Computed properties of Co2PtAl3 (Cmmm)

This crystal was derived from Ru2PtAl3 (Cmmm; itself a constructed crystal) by replacing Ru by Co.

The geometry is from r2SCAN (our DFT code, 500 eV cutoff) under symmetry constraints. Values from the hybrid HSE06 (our DFT code), PBEsol (our DFT code) and the machine-learned potential MACE-MPA-0 follow a separate relaxation.

Computing times, on virtual CPUs of a shared AMD EPYC server
Method | k-points | One run
r2SCAN (our DFT code) | 9×9×12 | 64 s on 1 CPU
r2SCAN (VASP) | 9×9×12 | not given
PBEsol (our DFT code) | 9×9×12 | 47 s on 1 CPU
r2SCAN+rVV10 (our DFT code) | 9×9×12 | 37 s on 1 CPU
HSE06 (our DFT code) | 7×7×10 | 43 s on 4 CPUs
HISS (our DFT code) | 7×7×10 | 45 s on 4 CPUs
MACE-MPA-0 | n/a | under 1 s on 1 CPU
PBEsol+DMFT (w2dynamics) | 12×10×10 | not given
One run is the wall time to compute the 6-atom cell from scratch, at fixed geometry with those k-points, plus any analysis of its bands, orbitals and charges, which differs between methods. DMFT's k-points and times are for primitive cells, which can have fewer atoms, and one run covers its bands and all the iterations of its loop.

The properties listed below are for a state with no moment on Co. HSE06 tends to make a metal's bands too wide and its moments too large, so a GGA is often nearer to measurement. The density of states is a broadened average over interpolated bands, and can be 20% or more from the value at the Fermi level itself.

{"space_group": "Cmmm (No. 65)", "abc_angstrom": [3.978, 11.88, 3.143], "angles": [90, 90, 90], "sites": [["Al", "2c", 0, 0.5, 0.5], ["Al", "4j", 0, 0.1749, 0.5], ["Co", "4i", 0, 0.3339, 0], ["Pt", "2a", 0, 0, 0]]}

Property | Method and value
Formation energy (eV/atom) | r2SCAN gives −0.668, HSE06 gives −0.635, PBEsol gives −0.709, MACE-MPA-0 gives −0.698
Volume per atom (Å³) | r2SCAN gives 12.38, HSE06 gives 12.27, PBEsol gives 12.34, MACE-MPA-0 gives 12.65
Bulk modulus (GPa) | PBEsol gives 196, MACE-MPA-0 gives 193
Density of states at E_F (states/eV per atom) | r2SCAN gives 0.36, HSE06 gives 0.23, PBEsol gives 0.39
Shear modulus (GPa) | PBEsol gives 100, MACE-MPA-0 gives 70
Debye temperature from elasticity (K) | PBEsol gives 483, MACE-MPA-0 gives 410
Highest phonon at Γ (cm⁻¹) | PBEsol gives 386, MACE-MPA-0 gives 342

It has no band gap in r2SCAN, and the states at the Fermi level are mainly Co d. It has none in HSE06 or HISS either. Dynamical mean-field theory (PBEsol+DMFT in w2dynamics; U = 7.3 eV and J = 0.88 eV on Co d) describes the paramagnet at 600 K. Such results depend on U and J. The paramagnet is a Fermi liquid. It has a mass enhancement of 1.4 and no large unscreened d moment.

At 0 K, PBEsol finds no imaginary vibration at the zone centre.